Relaxed structures: W3Cr on amorphous ZrO2

The learned potential PET-MAD made the oxide and the electrode by melting and quenching. DFT then relaxed the atoms toward forces of 0.1 eV/Å.

A periodic stack of oxide and electrode (Cr21O84W61Zr42), relaxed in r2SCAN:
208
Lattice="10.5 0 0 0 10.5 0 0 0 26.0815" pbc="T T T"
O 8.857 1.067 0.058
Zr 3.492 2.567 0.16
Zr 1.229 6.183 0.328
Zr 9.485 9.597 0.809
Zr 10.298 2.518 0.906
O 8.081 7.816 0.902
Zr 6.941 1.343 1.21
O 0.646 4.441 1.154
O 3.566 0.602 1.26
O 0.299 7.951 1.296
O 4.88 8.213 1.291
O 5.327 2.939 1.355
O 0.42 0.52 1.472
O 8.079 3.115 1.483
Zr 6.783 4.661 1.925
O 4.945 5.791 1.93
O 7.833 10.049 1.965
O 2.666 2.787 2.114
O 2.209 6.263 2.237
O 2.638 8.923 2.31
Zr 2.077 0.333 2.693
Zr 7.338 8.059 2.703
O 10.433 2.771 2.974
O 7.782 6.049 3.037
Zr 3.97 7.366 2.963
O 6.057 1.167 3.12
Zr 1.481 4.319 3.138
Zr 4.472 2.641 3.348
Zr 0.905 7.767 3.255
O 6.141 3.963 3.747
O 0.161 5.903 3.819
O 9.055 8.217 3.812
O 5.703 7.868 3.959
O 0.801 9.723 4.005
O 3.381 4.293 4.106
O 3.126 1.159 4.222
O 8.794 0.722 4.315
O 2.565 7.571 4.528
Zr 6.776 0.72 4.98
Zr 9.796 2.493 4.966
O 1.129 3.489 4.994
Zr 9.052 6.351 5.027
O 5.105 2.245 5.424
Zr 9.739 9.74 5.38
O 5.148 9.968 5.439
O 9.03 4.399 5.567
O 7.715 2.393 5.725
Zr 6.454 4.076 5.794
O 6.994 6.258 5.828
O 10.401 7.703 5.934
O 7.673 9.429 5.903
Zr 2.81 4.028 6.128
O 0.18 1.006 6.238
Zr 5.963 8.121 6.175
Zr 3.783 0.685 6.259
O 4.711 4.715 6.557
O 1.876 5.702 6.589
Zr 2.07 7.761 6.614
O 4.103 7.551 6.692
O 2.459 2.19 7.008
O 2.367 9.877 7.104
Cr 7.78 1.943 7.586
W 9.364 4.32 7.649
W 0.546 2.407 7.825
W 7.269 6.033 7.916
W 7.85 10.126 7.929
W 0.471 10.235 8.069
W 9.86 7.79 8.172
Cr 4.861 4.358 8.437
W 5.466 1.614 8.487
W 1.311 5.24 8.489
W 4.576 7.176 8.653
Cr 7.214 3.758 8.917
W 3.082 2.61 9.025
W 5.598 9.559 9.249
W 3.011 9.884 9.183
Cr 9.262 1.73 9.251
W 1.478 7.613 9.599
W 7.393 7.839 9.75
Cr 3.375 5.192 9.908
W 9.187 5.772 9.966
W 9.485 9.7 10.168
W 7.116 1.143 10.329
Cr 6.115 5.483 10.284
W 0.426 3.6 10.369
W 1.261 0.87 10.545
W 5.307 3.168 10.964
W 4.564 7.9 11.201
W 4.338 0.619 11.308
W 8.189 3.582 11.302
Cr 9.815 7.656 11.453
W 1.529 5.87 11.617
W 2.75 3.078 11.741
W 2.006 8.974 11.883
W 9.182 1.181 12.021
Cr 7.225 6.574 11.989
W 7.082 9.431 12.052
W 4.172 5.282 12.38
W 9.571 5.306 12.769
Cr 10.159 9.483 12.813
W 0.468 3.007 12.942
Cr 6.572 1.698 12.967
W 2.229 0.742 13.191
W 6.525 4.522 13.179
Cr 8.534 7.862 13.567
W 4.721 9.801 13.58
Cr 5.732 7.228 13.662
W 3.115 7.259 13.671
W 4.302 2.516 13.908
W 0.408 7.102 14.022
Cr 7.79 0.303 14.238
W 8.697 3.086 14.197
W 2.152 4.666 14.218
W 10.4 0.753 14.445
Cr 7.968 5.82 14.721
W 1.787 9.143 15.038
W 4.435 5.358 15.299
W 7.021 8.522 15.314
W 6.472 3.287 15.499
Cr 9.653 9.224 15.561
W 1.453 2.4 15.653
Cr 3.106 0.488 15.768
W 5.924 0.533 15.818
W 10.42 4.607 15.759
W 4.326 8.387 15.887
W 8.851 1.662 16.366
Cr 6.424 6.277 16.395
W 1.925 6.789 16.402
W 9.299 6.967 16.394
W 4.105 2.579 16.7
W 0.615 0.08 17.138
Cr 7.994 10.014 17.055
W 8.21 4.548 17.26
W 2.227 4.361 17.395
Cr 4.183 6.574 17.521
Cr 0.437 8.23 17.81
W 5.397 4.343 17.865
W 6.182 8.587 17.869
W 6.851 2.119 17.997
W 4.663 0.102 18.093
W 0.057 2.786 18.057
Cr 2.695 9.11 18.197
W 2.34 1.523 18.393
Zr 10.344 5.66 19.049
O 4.563 5.643 19.203
O 8.303 5.147 19.351
O 1.892 5.09 19.541
O 6.11 3.506 19.637
O 0.063 7.611 19.573
O 7.069 8.114 19.667
O 7.753 1.566 19.85
Zr 6.503 6.204 19.843
O 10.098 3.431 19.899
O 5.165 0.818 19.957
O 2.538 8.49 20.184
O 2.742 1.895 20.318
Zr 7.081 10.159 20.269
Zr 0.515 9.412 20.421
Zr 3.199 6.512 20.489
Zr 8.049 3.44 20.682
Zr 4.64 2.668 20.847
Zr 1.437 3.544 20.905
O 9.033 9.801 21.025
Zr 3.641 10.184 21.047
O 5.064 6.989 21.197
O 3.516 4.284 21.471
O 6.97 5.058 21.569
O 0.301 5.087 21.739
O 5.735 9.645 21.739
O 1.688 0.054 21.79
O 6.216 2.697 22.187
O 4.035 1.276 22.409
O 8.967 3.191 22.531
O 2.779 6.506 22.462
O 0.269 8.357 22.562
O 3.565 8.906 22.803
Zr 5.46 7.984 22.921
O 1.697 3.116 23.003
Zr 9.043 9.456 23.082
O 7.532 7.995 23.304
O 7.556 0.433 23.365
Zr 6.457 4.383 23.491
O 10.308 0.619 23.616
Zr 3.099 4.714 23.591
Zr 10.114 4.821 23.627
Zr 1.924 7.985 23.645
Zr 1.922 1.021 23.703
O 8.16 5.401 23.836
O 5.021 5.859 23.82
Zr 5.608 1.341 23.879
Zr 8.813 1.911 24.134
O 4.528 3.254 24.251
O 1.428 5.718 24.295
O 6.984 2.742 24.684
O 3.752 0.899 24.829
O 1.965 9.711 24.806
O 5.209 8.275 24.923
O 9.293 8.9 25.035
O 9.883 3.375 25.065
Zr 8.118 7.04 25.134
O 9.921 6.282 25.345
O 1.625 2.144 25.629
O 2.807 7.489 25.64
O 5.914 0.471 25.819
O 3.278 4.832 25.828
O 6.665 5.685 26.037
Zr 4.717 6.444 26.046
Zr 3.822 9.558 26.037

A periodic stack of oxide and electrode (Cr21O84W61Zr42), relaxed in r2SCAN:
208
Lattice="10.5 0 0 0 10.5 0 0 0 26.5609" pbc="T T T"
Zr 7.024 0.656 0.353
Zr 1.809 2.726 0.61
Zr 9.265 3.012 0.704
O 2.44 0.782 1.033
O 0.367 4.495 1.11
O 3.101 6.445 1.276
O 0.217 7.101 1.322
O 5.158 1.008 1.358
O 8.232 4.73 1.448
Zr 9.019 8.558 1.384
Zr 1.979 8.403 1.607
O 7.63 2.261 1.694
O 0.125 2.022 1.885
O 0.225 9.574 2.077
O 5.492 4.646 2.228
O 7.847 10.133 2.182
O 3.012 3.074 2.307
O 3.586 9.458 2.364
Zr 3.58 5.052 2.702
Zr 3.724 1.098 2.757
Zr 10.127 5.639 2.766
O 8.432 7.184 2.795
Zr 7.072 3.802 3.073
Zr 0.107 0.696 3.389
O 5.999 8.685 3.393
O 2.057 7.794 3.532
O 9.071 4.29 3.816
Zr 6.955 0.144 3.946
O 2.064 0.613 3.927
O 1.601 5.003 3.864
O 6.183 2.211 3.992
Zr 4.07 8.507 4.125
O 8.769 1.16 4.242
O 4.006 6.343 4.196
Zr 7.136 7.458 4.438
O 4.731 0.212 4.483
O 10.201 6.691 4.599
O 6.862 5.357 4.689
O 4.01 3.635 4.869
O 7.954 9.22 5.046
O 0.483 2.154 5.248
O 0.081 9.968 5.23
Zr 1.69 6.682 5.264
Zr 1.971 3.534 5.609
Zr 9.052 5.187 5.743
O 5.433 7.584 5.724
Zr 5.065 2.034 5.834
O 2.883 8.644 5.825
Zr 5.029 5.376 5.983
Zr 1.878 10.473 6.06
Zr 9.236 1.527 6.228
O 6.862 1.028 6.317
O 2.969 1.728 6.282
O 8.578 3.365 6.396
O 0.475 4.88 6.364
O 2.925 5.378 6.397
O 8.231 6.993 6.383
Zr 9.518 8.661 6.41
O 6.042 3.637 6.737
O 0.634 7.43 6.95
Cr 4.582 8.041 7.418
O 9.036 10.406 7.497
W 7.732 3.845 8.194
W 6.724 0.967 8.343
W 2.71 1.833 8.329
W 2.929 4.7 8.43
W 0.462 5.633 8.387
W 8.158 6.646 8.42
W 5.178 3.372 8.675
W 5.702 6.234 8.719
W 0.291 0.424 8.786
W 3.056 9.686 8.809
W 0.67 8.248 8.885
Cr 5.765 8.876 8.919
W 8.361 9.306 9.084
Cr 0.888 3.026 9.327
W 3.157 7.18 9.407
Cr 4.73 1.034 9.734
W 8.536 1.892 10.025
W 9.701 4.574 10.404
W 7.109 4.67 10.565
W 4.461 5.135 10.741
W 9.569 7.157 10.741
W 2.949 2.929 10.859
W 1.649 5.638 11.043
W 6.853 10.271 11.046
W 2.114 0.497 11.058
W 6.448 7.422 11.116
W 4.294 9.36 11.06
Cr 6.253 2.287 11.162
W 9.816 9.858 11.179
W 1.653 8.344 11.54
W 0.113 2.047 11.703
Cr 4.518 1.364 12.452
W 4.056 7.077 12.544
W 8.425 3.362 12.71
W 8.408 6.019 12.774
Cr 0.586 4.355 12.877
W 5.734 4.533 12.922
Cr 8.188 8.706 12.947
W 8.325 0.786 13.069
W 3.097 4.43 13.081
W 5.616 9.62 13.292
Cr 0.392 10.368 13.329
W 10.359 7.799 13.544
W 2.812 9.606 13.484
W 2.246 1.982 13.659
Cr 6.247 1.889 13.931
W 6.285 7.169 13.987
W 2.06 6.703 14.239
Cr 10.391 2.254 14.411
W 7.191 4.787 14.947
W 9.887 4.839 15.007
W 4.457 3.105 15.222
Cr 4.421 5.63 15.181
W 4.192 0.518 15.335
Cr 6.989 9.986 15.277
Cr 1.316 0.443 15.446
W 8.155 2.297 15.447
W 8.393 7.344 15.387
W 4.346 8.306 15.44
W 1.875 4.33 15.489
W 9.432 10.071 15.483
Cr 1.679 8.795 15.779
Cr 6.226 1.482 16.708
W 6.07 6.801 16.815
W 10.42 7.389 16.825
W 2.294 2.091 16.858
W 10.198 2.413 17.018
W 2.799 6.737 16.966
W 6.15 3.984 17.125
W 8.697 4.954 17.379
Cr 8.195 0.417 17.508
W 5.617 9.6 17.521
W 3.663 4.365 17.741
W 2.918 9.909 17.652
W 0.827 4.928 17.805
Cr 0.276 10.306 17.762
W 7.846 8.478 17.869
W 4.63 1.867 18.28
Cr 8.085 2.707 18.326
Cr 1.446 8.267 18.503
Cr 9.529 0.791 19.151
O 4.47 9.786 19.236
O 3.683 4.368 19.686
O 0.992 4.799 19.826
O 7.834 8.194 19.83
Zr 2.684 6.201 19.955
O 5.272 2.283 20.169
O 8.394 2.651 20.169
Zr 9.539 4.511 20.213
Zr 9.857 8.375 20.174
O 1.484 7.978 20.535
Zr 5.907 8.645 20.463
Zr 2.683 9.801 20.742
O 4.313 7.175 20.785
O 9.518 10.337 20.812
O 9.495 6.394 20.889
O 2.538 1.368 21.338
Zr 3.773 3.177 21.347
Zr 6.852 2.878 21.564
O 6.731 10.276 21.555
O 2.917 5.161 21.913
O 4.315 9.477 21.881
O 6.578 7.139 21.95
O 5.437 4.344 22.1
O 8.252 4.421 22.099
O 1.544 9.758 22.521
Zr 8.35 6.405 22.639
O 9.422 8.355 22.641
Zr 8.597 10.328 22.606
O 5.235 1.923 22.73
Zr 4.731 6.364 22.683
O 7.941 1.836 22.953
O 0.515 3.277 23.102
Zr 1.71 1.243 23.23
Zr 5.378 10.45 23.261
O 2.97 3.018 23.353
O 10.194 0.782 23.631
Zr 1.901 4.86 23.644
O 2.58 7.028 23.629
Zr 0.85 8.07 23.563
O 0.012 6.058 23.715
O 7.121 9.561 23.924
Zr 9.399 2.689 24.182
O 4.981 7.798 24.239
O 3.292 0.386 24.295
O 4.117 5.137 24.389
O 7.379 6.329 24.407
Zr 4.763 2.983 24.585
O 5.604 1.097 25.216
O 6.374 3.756 25.405
O 0.387 8.047 25.429
Zr 6.822 8.183 25.433
O 9.12 4.419 25.526
O 1.849 5.438 25.632
O 0.444 2.501 25.725
Zr 3.69 6.808 25.716
O 8.428 1.775 25.845
O 3.463 2.597 26.033
Zr 10.427 6.075 25.991
Zr 3.94 0.132 26.285
Zr 7.138 5.298 26.299
O 2.979 8.687 26.329
O 8.196 9.532 26.346
O 5.624 6.616 26.467
O 8.44 7.037 26.533
O 5.628 9.451 26.453

A periodic stack of oxide and electrode (Cr21O84W61Zr42), relaxed in r2SCAN:
208
Lattice="10.5 0 0 0 10.5 0 0 0 26.4598" pbc="T T T"
O 5.96 2.216 0.033
O 5.568 5.702 0.208
Zr 4.702 0.685 0.327
O 9.446 8.241 0.313
Zr 7.33 9.127 0.271
O 9.788 3.348 0.461
Zr 4.133 4.157 0.499
O 3.179 2.26 0.601
O 8.754 0.119 0.755
O 1.727 8.063 0.752
O 0.822 0.816 1.085
O 8.188 5.306 1.41
O 6.08 10.155 1.531
O 3.274 10.25 1.589
O 7.118 7.704 1.73
O 0.241 5.768 1.837
O 7.942 2.389 1.956
O 3.341 5.579 1.97
Zr 9.129 7.113 1.991
O 1.4 3.308 2.201
O 5.316 4.076 2.175
Zr 5.403 6.377 2.229
Zr 9.428 3.776 2.47
Zr 9.834 0.277 2.639
Zr 2.523 1.512 2.618
Zr 2.307 8.714 2.586
O 4.64 1.51 2.722
O 4.355 8.042 2.676
O 10.436 8.665 2.713
Zr 1.81 5.147 3.231
Zr 6.27 2.77 3.39
Zr 5.294 10.021 3.408
O 1.29 0.009 3.545
O 9.956 1.99 3.67
O 7.942 4.042 3.986
O 5.953 6.01 4.048
O 8.873 6.959 4.003
O 1.657 7.156 3.958
O 6.712 0.854 4.131
O 8.934 9.915 4.198
O 10.482 4.425 4.292
O 3.507 9.859 4.303
O 2.549 2.148 4.54
Zr 10.164 8.376 4.878
O 6.282 8.943 4.96
O 5.357 3.084 5.184
O 2.584 4.903 5.151
Zr 8.858 5.392 5.282
Zr 10.343 2.594 5.636
Zr 5.758 7.124 5.648
Zr 2.35 0.257 5.673
Zr 7.659 10.4 5.787
O 1.308 8.915 6.05
O 10.432 6.522 6.133
Zr 2.134 6.76 6.139
Zr 3.549 3.257 6.178
O 3.939 7.73 6.163
O 9.602 0.876 6.292
O 8.783 8.679 6.422
O 3.995 1.006 6.525
O 7.322 5.969 6.483
O 8.862 3.682 6.619
O 6.987 1.552 6.748
O 1.56 2.271 6.721
O 4.832 4.931 6.684
Zr 6.572 3.633 6.93
Cr 0.015 6.315 8.153
W 4.277 7.857 8.205
W 4.386 0.214 8.289
Cr 9.588 0.671 8.279
W 1.36 9.156 8.284
W 7.075 6.726 8.38
W 9.05 8.927 8.376
W 1.108 2.017 8.644
W 4.578 5.29 8.623
W 7.179 1.137 8.703
Cr 2.064 6.385 8.704
W 8.944 3.332 8.766
W 5.173 2.593 9.379
W 6.321 9.075 9.439
W 2.9 3.684 9.827
Cr 6.761 4.894 9.754
Cr 2.963 0.961 9.977
W 0.582 4.505 10.014
Cr 8.933 5.332 10.162
W 0.332 7.595 10.207
W 3.049 8.934 10.256
Cr 9.35 1.754 10.533
Cr 8.258 7.449 10.46
W 0.608 10.267 10.544
Cr 8.388 10.134 10.682
W 5.553 6.963 10.788
W 2.818 6.387 11.038
W 5.364 0.257 11.267
W 7.104 2.809 11.251
Cr 1.317 2.122 11.367
W 4.883 4.6 11.697
W 3.826 2.287 12.089
W 9.627 3.297 12.343
W 7.72 5.688 12.284
W 0.002 6.188 12.409
W 1.928 4.367 12.517
W 4.28 8.529 12.572
W 6.822 8.602 12.623
W 9.325 8.629 12.579
W 1.525 8.386 12.716
W 2.639 0.179 12.865
W 10.34 0.579 12.894
W 7.692 0.895 12.938
Cr 3.415 6.453 13.525
Cr 5.548 2.041 13.718
Cr 5.624 6.065 13.766
W 7.333 3.665 14.009
Cr 5.427 10.307 14.188
W 1.427 2.579 14.348
W 3.892 4.029 14.29
W 9.822 4.727 14.458
W 7.955 6.788 14.723
Cr 5.532 7.868 14.921
W 10.448 7.902 14.994
Cr 1.05 10.253 15.032
W 9.402 1.835 15.053
W 8.218 9.7 15.06
W 1.695 5.707 15.207
W 3.083 8.687 15.152
W 3.687 1.224 15.424
W 6.744 1.441 15.843
W 5.606 3.929 16.187
W 3.979 6.194 16.318
Cr 8.114 3.999 16.418
Cr 2.827 3.42 16.459
Cr 0.244 3.712 16.605
Cr 1.212 1.441 16.733
W 5.332 9.584 16.707
W 6.626 6.545 16.866
W 9.73 5.931 16.995
Cr 10.195 10.095 17.001
W 1.162 7.893 17.174
W 8.6 8.281 17.262
W 2.672 10.138 17.37
W 9.144 1.765 17.66
W 4.696 1.643 18.07
W 1.846 5.382 18.055
W 7.322 10.35 18.171
W 6.96 2.968 18.384
W 4.173 4.171 18.475
W 1.427 2.815 18.631
W 9.498 4.199 18.916
O 2.46 9.606 19.387
O 1.763 6.682 19.58
Zr 4.594 9.392 19.608
Zr 0.553 10.274 19.599
O 7.608 3.967 19.932
O 4.49 0.888 19.963
O 6.635 9.753 20.006
O 10.149 8.498 20.216
O 1.244 1.667 20.268
O 4.667 4.534 20.337
Zr 3.349 6.042 20.792
O 4.593 7.622 20.837
O 9.809 4.978 20.876
Zr 8.104 8.665 20.886
Zr 0.35 6.8 21.046
Zr 4.948 2.567 21.074
O 7.181 6.592 21.129
Zr 0.504 3.203 21.458
O 8.942 10.371 21.644
Zr 7.907 4.736 21.842
O 1.654 4.878 22.043
O 1.918 7.56 22.075
O 3.36 2.746 22.332
O 9.158 2.986 22.418
O 6.288 3.648 22.414
O 9.383 7.352 22.357
O 5.721 1.214 22.496
O 0.662 1.308 22.665
O 4.2 5.654 22.689
Zr 5.815 6.942 22.668
O 6.804 8.794 22.667
O 3.443 10.006 22.689
Zr 9.205 0.998 23.239
Zr 2.526 1.184 23.424
O 7.366 5.87 23.616
Zr 5.385 9.998 23.566
Zr 2.503 8.354 23.772
Zr 2.833 4.621 23.858
O 4.54 8.087 23.895
Zr 5.912 2.593 24.191
Zr 9.061 7.612 24.276
O 7.503 1.27 24.478
O 1.83 2.855 24.486
O 9.159 9.668 24.489
O 4.339 1.155 24.675
O 2.449 6.442 24.666
O 0.583 8.031 24.779
O 1.878 10.201 24.829
O 4.48 3.969 24.897
O 7.51 3.703 25.195
O 10.105 1.414 25.294
O 9.626 5.949 25.411
O 7.317 7.566 25.393
O 5.794 9.821 25.574
Zr 7.473 5.535 25.914
Zr 0.148 9.886 25.931
O 2.068 4.602 26.246
Zr 1.013 6.452 26.217
Zr 8.211 2.096 26.366
Zr 1.11 2.644 26.39

A periodic stack of oxide and electrode (Cr21O84W61Zr42), relaxed in r2SCAN:
208
Lattice="10.5 0 0 0 10.5 0 0 0 26.1094" pbc="T T T"
O 2.608 5.719 0.11
Zr 7.288 8.83 0.144
Zr 7.877 5.355 0.171
O 8.115 0.184 0.257
O 8.716 3.274 0.277
O 6.147 4.096 0.275
Zr 7.017 2.053 0.387
Zr 4.627 5.725 0.538
O 0.026 1.538 0.974
O 8.619 7.399 1.083
O 4.223 7.802 1.076
O 0.607 4.054 1.165
O 0.041 9.37 1.301
O 2.802 10.422 1.366
O 5.397 1.671 1.54
O 0.675 6.889 1.671
O 3.747 4.382 2.033
O 8.333 4.894 2.142
O 6.329 9.16 2.062
Zr 1.877 5.351 2.167
O 5.846 6.198 2.248
Zr 1.178 0.401 2.36
O 7.865 1.918 2.353
Zr 9.525 3.157 2.368
Zr 4.45 2.621 2.939
Zr 9.78 7.996 2.865
O 2.6 1.936 3.242
Zr 4.91 7.905 3.151
Zr 7.039 0.172 3.291
O 3.086 6.916 3.275
O 8.817 9.715 3.413
O 10.468 1.726 3.589
O 0.682 4.37 3.652
Zr 7.005 5.387 3.669
O 0.842 9.466 3.837
O 8.34 6.892 4.143
O 5.544 1.351 4.259
O 5.563 3.943 4.27
O 0.368 6.962 4.306
O 3.851 9.123 4.525
O 8.285 3.98 4.559
O 6.384 9.206 4.751
Zr 1.502 2.8 4.858
Zr 2.135 8.052 4.874
O 8.092 1.131 5.001
O 5.717 6.607 4.968
Zr 9.85 0.15 5.12
Zr 9.84 5.406 5.245
Zr 6.791 2.577 5.506
O 1.208 0.956 5.578
O 3.214 3.553 5.734
O 2.617 6.176 5.707
O 0.051 3.627 6.013
Zr 4.407 5.183 6
Zr 7.464 7.862 5.992
O 9.15 8.973 6.012
Zr 4.909 9.993 6.257
O 8.146 5.94 6.582
O 5.989 1.179 6.817
O 6.05 4.056 6.901
W 1.689 6.623 7.412
O 6.297 8.847 7.389
W 1.369 0.628 7.498
W 2.653 3.458 7.84
Cr 9.938 3.576 7.753
Cr 9.634 6.338 7.904
W 9.993 9.078 7.927
W 7.812 4.483 8.065
W 2.633 8.957 8.069
W 6.105 1.395 8.806
W 5.046 3.943 8.816
W 8.827 1.422 8.892
Cr 7.645 9.085 8.91
W 5.06 8.944 9.121
W 3.451 1.129 9.151
W 3.53 6.453 9.252
W 0.79 2.485 9.423
W 0.848 5.24 9.458
W 6.36 6.269 9.812
Cr 8.937 6.952 9.82
Cr 0.87 7.791 9.829
Cr 0.917 10.338 9.797
Cr 9.162 4.384 10.177
W 2.846 3.941 10.482
Cr 7.198 0.229 10.611
W 7.168 3.268 10.72
Cr 2.736 9.058 10.731
W 9.396 9.318 10.77
W 4.804 2.58 11.326
W 9.782 1.476 11.375
W 4.898 10.415 11.425
W 2.27 1.316 11.509
Cr 4.857 5.184 11.484
Cr 2.045 6.345 11.518
W 7.128 8.311 11.529
W 4.599 7.689 11.685
W 0.614 3.881 11.979
W 10.053 6.571 11.975
W 7.576 5.654 12.114
Cr 0.882 9.431 12.219
Cr 6.829 1.518 12.609
W 3.06 4.144 13.309
W 8.699 3.111 13.374
W 8.849 0.176 13.481
W 3.149 9.801 13.503
W 5.916 4.021 13.593
W 2.759 7.244 13.562
W 1.025 1.476 13.684
W 6.188 9.554 13.7
W 4.24 1.562 13.763
W 5.787 6.775 13.866
W 8.588 8.035 13.908
W 0.5 6.371 14.435
Cr 0.207 3.94 14.47
W 8.351 5.594 14.828
W 0.404 9.247 14.771
Cr 6.986 1.67 14.9
W 3.525 5.515 15.619
W 4.234 8.134 15.646
W 9.957 1.735 15.674
W 4.8 3.018 15.807
W 5.139 0.127 15.866
W 2.181 0.271 15.921
W 2.108 3.154 15.867
Cr 7.538 3.535 16.301
Cr 6.051 5.63 16.284
W 6.783 8.034 16.272
W 8.269 10.245 16.259
W 9.381 7.57 16.548
W 1.709 7.515 16.673
W 10.284 4.544 16.837
W 0.164 10.02 17.526
Cr 7.918 5.653 17.571
W 6.534 1.704 17.706
W 3.856 1.616 17.757
Cr 1.125 1.995 17.909
Cr 5.759 9.588 17.939
W 9.229 2.388 18.045
W 5.003 4.354 17.956
W 3.177 9.435 17.95
W 2.356 5.219 18.122
W 4.354 7 18.063
Cr 0.235 6.344 18.326
O 2.527 1.73 19.343
O 7.678 1.804 19.505
O 0.12 2.506 19.607
O 7.612 5.774 19.582
O 10.488 9.644 19.577
Zr 8.363 10.324 19.579
O 6.432 9.473 19.719
O 5.215 4.29 20.047
O 4.992 7.407 19.951
O 2.605 9.544 19.953
Zr 7.24 3.785 20.096
O 2.476 4.516 20.084
O 10.481 6.25 20.233
Zr 1.036 7.987 20.315
Zr 0.979 0.786 20.562
Zr 3.752 2.795 20.595
Zr 4.588 9.787 20.591
Zr 0.456 4.264 20.658
Zr 6.995 7.305 20.671
Zr 3.92 5.892 20.85
O 8.45 8.677 20.845
O 9.491 0.812 21.264
O 8.947 3.959 21.442
O 4.329 1.031 21.643
O 1.807 2.486 21.693
O 2.615 7.257 21.733
O 6.606 3.029 21.976
O 5.723 6.196 22.032
O 1.745 0.018 22.33
O 7.188 0.216 22.33
O 0.218 8.508 22.259
O 5.168 8.898 22.34
O 3.832 4.293 22.366
O 0.708 5.004 22.562
O 8.134 6.965 22.602
Zr 8.404 1.899 22.686
Zr 8.765 9.128 22.846
Zr 9.219 5.257 23.173
Zr 2.09 8.68 23.304
Zr 2.527 1.627 23.465
Zr 5.577 0.229 23.656
Zr 5.685 3.723 23.667
Zr 5.663 7.271 23.741
O 9.299 0.37 23.843
O 9.575 3.172 23.837
Zr 2.528 5.361 23.972
O 4.454 2.119 24.062
O 7.397 4.819 24.142
O 6.947 8.896 24.138
O 3.448 10.275 24.087
O 1.237 6.895 24.191
O 6.912 1.925 24.385
O 3.786 7.746 24.374
O 4.625 5.341 24.532
O 1.996 3.576 24.552
O 1.06 1.296 24.834
O 9.298 8.591 25
O 9.682 5.622 25.23
O 1.433 9.107 25.278
Zr 0.235 3.081 25.511
Zr 10.174 10.461 25.645
O 6.414 6.863 25.73
O 5.47 10.082 25.678
Zr 0.209 7.401 25.881
Zr 3.601 9.352 26.038
